Relaxed structures: Fm-3m BaO(100) on Fm-3m K2Se(111)

5 cells of BaO(100) on 3 of K2Se(111), with [001] along [10-1]; the film is strained by +1.7% and −2.1% in the plane and +0.4% along its normal. The learned potential PET-MAD placed the film on the substrate, for up to three pairs of terminations. DFT then relaxed up to 6 Å on each side of the interface, with the rest of the substrate held and the rest of the film rigid, and the same atoms of each slab alone.

The interface (35 Ba, 30 K, 35 O and 15 Se atoms), relaxed in r2SCAN+rVV10:
115
Lattice="5.3996 0 0 -2.6998 14.0285 0 0 0 53.76" pbc="T T F"
K 2.698 1.564 7.418
K -0.002 6.24 7.418
K 2.698 10.916 7.418
Se 0 3.121 8.494
Se 2.7 7.797 8.494
Se 0 12.473 8.494
K 0.006 0.008 9.625
K 2.705 4.685 9.625
K 0.006 9.361 9.625
K 0 3.117 11.813
K 2.7 7.794 11.813
K 0 12.47 11.813
Se 0 0 12.915
Se 2.7 4.676 12.915
Se 0 9.352 12.915
K 2.7 1.559 14.017
K 0 6.235 14.017
K 2.7 10.911 14.017
K 0 0 16.222
K 2.7 4.676 16.222
K 0 9.352 16.222
Se 2.7 1.559 17.324
Se 0 6.235 17.324
Se 2.7 10.911 17.324
K 0 3.117 18.426
K 2.7 7.794 18.426
K 0 12.47 18.426
K 2.7 1.559 20.63
K 0 6.235 20.63
K 2.7 10.911 20.63
Se 0 3.117 21.732
Se 2.7 7.794 21.732
Se 0 12.47 21.732
K 0.039 0.011 22.791
K -0.027 9.347 22.826
K 2.686 4.668 22.854
K -0.034 3.101 25.035
K 2.592 7.811 25.035
K 0.15 12.442 24.959
Se -0.026 9.382 26.13
Se -2.499 14.027 26.052
Se 2.54 4.623 26.16
K 2.935 1.387 27.095
K -0.379 6.253 27.054
K 2.892 11.04 27.118
Ba 0.844 0.559 29.685
Ba 3.715 3.478 29.742
O 3.537 0.534 29.78
Ba -1.566 8.918 29.767
O -1.801 11.648 29.798
Ba 0.896 11.781 29.77
Ba 1.214 6.178 29.899
O 3.978 6.168 29.855
O 0.951 3.212 29.953
O 1.151 8.822 30.019
O 0.934 0.493 32.45
Ba 3.643 0.585 32.443
O 3.702 3.412 32.409
O 0.954 11.827 32.361
Ba 1.009 3.314 32.511
O 1.109 6.142 32.481
Ba 3.801 6.179 32.548
O -1.619 8.96 32.47
Ba 1.066 9.002 32.537
Ba -1.737 11.783 32.477
Ba 1.016 0.549 35.285
O 3.716 0.549 35.285
O 1.016 3.354 35.285
Ba 3.716 3.354 35.285
Ba 1.016 6.16 35.285
O 3.716 6.16 35.285
Ba -1.684 8.966 35.285
O 1.016 8.966 35.285
O -1.684 11.772 35.285
Ba 1.016 11.772 35.285
O 1.016 0.549 38.055
Ba 3.716 0.549 38.055
Ba 1.016 3.354 38.055
O 3.716 3.354 38.055
O 1.016 6.16 38.055
Ba 3.716 6.16 38.055
O -1.684 8.966 38.055
Ba 1.016 8.966 38.055
Ba -1.684 11.772 38.055
O 1.016 11.772 38.055
Ba 1.016 0.549 40.825
O 3.716 0.549 40.825
O 1.016 3.354 40.825
Ba 3.716 3.354 40.825
Ba 1.016 6.16 40.825
O 3.716 6.16 40.825
Ba -1.684 8.966 40.825
O 1.016 8.966 40.825
O -1.684 11.772 40.825
Ba 1.016 11.772 40.825
Ba 3.716 0.553 43.609
Ba 1.016 3.359 43.609
Ba 3.716 6.164 43.609
Ba 1.016 8.97 43.609
Ba -1.683 11.776 43.609
O 1.01 0.545 43.669
O 3.71 3.351 43.669
O 1.01 6.157 43.669
O -1.69 8.963 43.669
O 1.01 11.768 43.669
O 3.713 0.532 46.204
O 1.013 3.337 46.204
O 3.713 6.143 46.204
O 1.013 8.949 46.204
O -1.686 11.755 46.204
Ba 1.015 0.547 46.346
Ba 3.715 3.352 46.346
Ba 1.015 6.158 46.346
Ba -1.684 8.964 46.346
Ba 1.015 11.77 46.346

The strained slab of Fm-3m BaO(100) alone (35 Ba and 35 O atoms), relaxed in r2SCAN+rVV10:
70
Lattice="5.3996 0 0 -2.6998 14.0285 0 0 0 30.24" pbc="T T F"
Ba 1.015 0.524 6.837
Ba 3.715 3.326 6.839
Ba 1.014 6.139 6.838
Ba -1.685 8.94 6.84
Ba 1.015 11.745 6.841
O 3.72 0.555 6.975
O 1.018 3.355 6.977
O 3.719 6.168 6.977
O 1.018 8.966 6.976
O -1.682 11.774 6.976
O 1.016 0.538 9.489
O 3.714 3.344 9.491
O 1.014 6.152 9.49
O -1.686 8.956 9.494
O 1.014 11.763 9.489
Ba 3.715 0.544 9.574
Ba 1.015 3.349 9.573
Ba 3.714 6.152 9.572
Ba 1.014 8.958 9.575
Ba -1.685 11.766 9.573
Ba 1.017 0.552 12.357
O 3.717 0.552 12.357
O 1.017 3.358 12.357
Ba 3.717 3.358 12.357
Ba 1.017 6.164 12.357
O 3.717 6.164 12.357
Ba -1.682 8.969 12.357
O 1.017 8.969 12.357
O -1.682 11.775 12.357
Ba 1.017 11.775 12.357
O 1.017 0.552 15.127
Ba 3.717 0.552 15.127
Ba 1.017 3.358 15.127
O 3.717 3.358 15.127
O 1.017 6.164 15.127
Ba 3.717 6.164 15.127
O -1.682 8.969 15.127
Ba 1.017 8.969 15.127
Ba -1.682 11.775 15.127
O 1.017 11.775 15.127
Ba 1.017 0.552 17.897
O 3.717 0.552 17.897
O 1.017 3.358 17.897
Ba 3.717 3.358 17.897
Ba 1.017 6.164 17.897
O 3.717 6.164 17.897
Ba -1.682 8.969 17.897
O 1.017 8.969 17.897
O -1.682 11.775 17.897
Ba 1.017 11.775 17.897
O 1.012 0.549 20.741
Ba 3.718 0.556 20.681
Ba 1.018 3.362 20.681
O 3.711 3.354 20.741
O 1.012 6.16 20.741
Ba 3.718 6.168 20.681
O -1.688 8.966 20.741
Ba 1.018 8.973 20.681
Ba -1.682 11.779 20.681
O 1.011 11.772 20.741
O 3.715 0.535 23.276
O 1.015 3.341 23.276
O 3.715 6.147 23.276
O 1.015 8.952 23.276
O -1.685 11.758 23.276
Ba 1.017 0.55 23.418
Ba 3.717 3.356 23.418
Ba 1.017 6.161 23.418
Ba -1.683 8.967 23.418
Ba 1.017 11.773 23.418
